Relaxed structures from a DFT study of one Cu atom on free-standing monolayer 1T-TiS2 with two S vacancies, one in each face and as close as they can be

They can include metastable forms and reference structures, such as a clean host or a free molecule. Learned potentials proposed many of the starting structures, and made any amorphous part.

A slab (CuS30Ti16, net moment 3 μB), relaxed in r2SCAN+rVV10:
47
Lattice="13.645 0 0 -6.8225 11.8169 0 0 0 17" pbc="T T F"
S 4.383 2.546 6.682
S 7.685 2.489 6.749
S 10.994 2.577 6.699
S -0.854 11.346 6.735
S -0.855 5.431 6.781
S 2.574 5.403 6.763
S 5.994 5.442 6.798
S 9.337 5.421 6.761
S 0.842 8.35 6.77
S 7.718 8.258 6.792
S -2.568 8.36 6.813
S 2.566 11.284 6.794
S 0.792 2.297 6.936
S 4.266 8.413 6.853
S -4.41 11.352 6.93
Ti 2.853 1.662 8.034
Ti 6.078 1.494 8.209
Ti 9.319 1.47 8.179
Ti 12.529 1.917 8.17
Ti 7.677 4.379 8.216
Ti 0.884 4.475 8.193
Ti 4.326 4.518 8.226
Ti 11.004 4.572 8.201
Ti -4.176 7.259 8.246
Ti 2.473 7.297 8.188
Ti 5.899 7.322 8.239
Ti -0.849 7.374 8.161
Ti -5.688 9.959 8.21
Ti 0.74 10.316 8.181
Ti -2.439 10.367 8.172
Ti 3.917 10.194 8.335
S 11.238 0.472 9.427
S 6.02 9.62 9.507
S 4.238 0.531 9.558
S 7.681 0.47 9.625
S 2.569 3.401 9.575
S 5.973 3.427 9.623
S 9.367 3.424 9.607
S 0.823 6.391 9.634
S -0.865 9.344 9.629
S -0.902 3.555 9.667
S 7.664 6.26 9.726
S -2.518 6.408 9.69
S 4.235 6.415 9.672
S 2.425 9.289 9.711
S -4.133 9.31 9.757
Cu 7.597 8.322 10.318

A slab (CuS30Ti16, net moment 3 μB), relaxed in r2SCAN+rVV10:
47
Lattice="13.645 0 0 -6.8225 11.8169 0 0 0 17" pbc="T T F"
S 4.319 2.49 6.822
S -2.519 8.345 6.813
S -4.2 11.315 6.825
S -0.746 11.368 6.835
S 7.737 2.512 6.873
S 5.948 5.44 6.876
S 9.375 5.411 6.861
S 0.887 8.423 6.925
S 7.675 8.397 6.85
S -0.782 5.406 7.004
S 2.497 5.438 6.975
S 4.28 8.507 7.035
S 11.176 2.464 7.103
S 2.718 11.338 7.107
Ti -2.447 10.323 8.187
Ti 2.931 1.389 8.263
Ti 6.082 1.536 8.291
Ti 4.258 4.451 8.321
Ti 7.679 4.467 8.337
Ti -4.227 7.327 8.259
Ti 5.965 7.307 8.288
Ti -0.883 7.525 8.281
Ti -5.696 10.143 8.293
Ti 0.779 10.383 8.318
Ti 9.218 1.54 8.403
Ti -2.616 4.64 8.378
Ti 2.569 7.418 8.355
Ti 0.862 4.808 8.57
S 0.567 0.735 8.731
Ti 4.003 10.169 8.675
Ti 12.253 1.907 8.975
S 2.478 3.334 9.567
S 4.342 0.463 9.72
S 5.959 3.479 9.722
S 4.301 6.377 9.747
S 7.687 6.426 9.712
S -4.167 9.367 9.715
S -0.841 9.395 9.739
S 7.615 0.517 9.803
S 9.334 3.531 9.781
S -2.575 6.542 9.773
S 6.084 9.312 9.757
S 0.849 6.593 9.892
S 2.42 9.302 9.95
S -0.876 3.787 10.033
Cu 6.07 11.416 10.068
S 10.894 0.509 10.187

A slab (CuS30Ti16, net moment 1 μB), relaxed in r2SCAN+rVV10:
47
Lattice="13.645 0 0 -6.8225 11.8169 0 0 0 17" pbc="T T F"
S 4.378 2.531 6.975
S 0.762 2.436 7.133
S 7.674 2.469 7.115
S 10.972 2.493 7.085
S -0.889 5.411 7.111
S 2.544 5.418 7.102
S 5.971 5.419 7.118
S 9.323 5.387 7.091
S -2.584 8.345 7.113
S 7.642 8.26 7.088
S 0.828 8.358 7.111
S -4.334 11.261 7.134
S -0.86 11.313 7.102
S 4.244 8.422 7.192
S 2.589 11.283 7.19
Cu 0.459 0.268 7.369
Ti 2.823 1.629 8.284
Ti 6.04 1.479 8.537
Ti 0.804 4.425 8.537
Ti 4.301 4.493 8.54
Ti 10.989 4.534 8.547
Ti 2.496 7.295 8.494
Ti -0.878 7.374 8.479
Ti -2.588 10.305 8.541
Ti 0.74 10.337 8.498
Ti 9.269 1.47 8.584
Ti 12.474 1.755 8.561
Ti 7.651 4.417 8.585
Ti 5.91 7.299 8.589
Ti 9.418 7.255 8.551
Ti 7.757 9.931 8.564
Ti 4.032 10.21 8.723
S 4.169 0.52 9.853
S 11.134 0.476 9.924
S 2.533 3.355 9.85
S 0.826 6.388 9.933
S -0.88 9.341 9.936
S 5.977 9.409 9.925
S 7.623 0.446 9.986
S 5.938 3.431 9.957
S 9.341 3.447 9.977
S -0.882 3.52 9.995
S -2.538 6.415 9.988
S 4.197 6.381 9.985
S 7.653 6.37 9.979
S -4.218 9.297 9.998
S 2.457 9.298 10.025

A slab (CuS30Ti16, net moment 1 μB), relaxed in r2SCAN+rVV10:
47
Lattice="13.645 0 0 -6.8225 11.8169 0 0 0 17" pbc="T T F"
S 4.351 2.515 6.974
S 11.025 2.514 7.005
S -0.846 5.442 7.021
S 2.61 5.432 7.015
S 9.345 5.398 7.013
S 7.688 8.295 7.009
S -2.535 8.365 7.023
S 0.869 8.382 7.044
S -0.815 11.367 7.014
S 0.829 2.401 7.078
S 7.688 2.472 7.065
S 5.981 5.426 7.069
S -4.328 11.336 7.076
S 2.639 11.293 7.149
S 4.275 8.458 7.153
Ti 2.776 1.602 8.276
Ti -0.95 1.88 8.44
Ti 0.897 4.512 8.411
Ti -2.611 4.558 8.45
Ti -0.844 7.395 8.415
Ti -5.667 10.06 8.442
Ti -2.463 10.343 8.416
Ti 6.068 1.476 8.502
Ti 9.395 1.508 8.462
Ti 7.684 4.438 8.521
Ti 4.311 4.518 8.507
Ti -4.183 7.28 8.454
Ti 2.506 7.32 8.461
Ti 6.004 7.388 8.467
Ti 0.767 10.334 8.463
Ti 3.984 10.184 8.719
Cu 6.348 11.546 9.64
S 4.218 0.53 9.809
S 2.564 3.389 9.807
S 7.667 0.5 9.899
S 11.14 0.552 9.871
S 5.979 3.455 9.89
S 9.391 3.468 9.889
S -0.835 3.553 9.914
S -2.516 6.426 9.91
S 0.836 6.394 9.881
S 4.262 6.394 9.899
S 7.696 6.402 9.891
S -4.165 9.321 9.916
S -0.867 9.344 9.885
S 6.045 9.377 9.872
S 2.429 9.282 10.026

A slab (S30Ti16, net moment 2 μB), relaxed in r2SCAN+rVV10:
46
Lattice="13.645 0 0 -6.8225 11.8169 0 0 0 17" pbc="T T F"
S 4.297 2.506 6.905
S -2.519 8.331 6.883
S 7.69 8.384 6.904
S -4.184 11.321 6.877
S -0.762 11.375 6.883
S 7.741 2.526 6.969
S 9.394 5.391 6.969
S 5.948 5.471 6.977
S 0.865 8.407 6.977
S -0.788 5.374 7.109
S 2.483 5.425 7.061
S 4.256 8.495 7.061
S 2.665 11.354 7.108
S 11.227 2.424 7.22
Ti -2.451 10.321 8.24
Ti 2.891 1.393 8.342
Ti 6.076 1.542 8.349
Ti -4.23 7.325 8.347
Ti -5.694 10.157 8.341
Ti 0.778 10.378 8.35
Ti 4.271 4.485 8.39
Ti 7.673 4.476 8.418
Ti 2.566 7.424 8.406
Ti 5.961 7.415 8.39
Ti -0.887 7.497 8.351
Ti 9.259 1.511 8.502
Ti -2.61 4.585 8.501
Ti 0.859 4.783 8.678
Ti 4.001 10.224 8.676
S 0.633 0.661 8.896
Ti 12.33 1.788 9.069
S 2.498 3.348 9.664
S 6.062 9.52 9.662
S 4.331 0.462 9.773
S 5.952 3.478 9.79
S 4.296 6.425 9.819
S 7.677 6.465 9.789
S -4.167 9.377 9.772
S -0.845 9.395 9.784
S 7.597 0.503 9.853
S 9.314 3.528 9.878
S -2.57 6.529 9.853
S 0.845 6.595 9.965
S 2.425 9.33 9.964
S 10.884 0.44 10.122
S -0.873 3.714 10.123
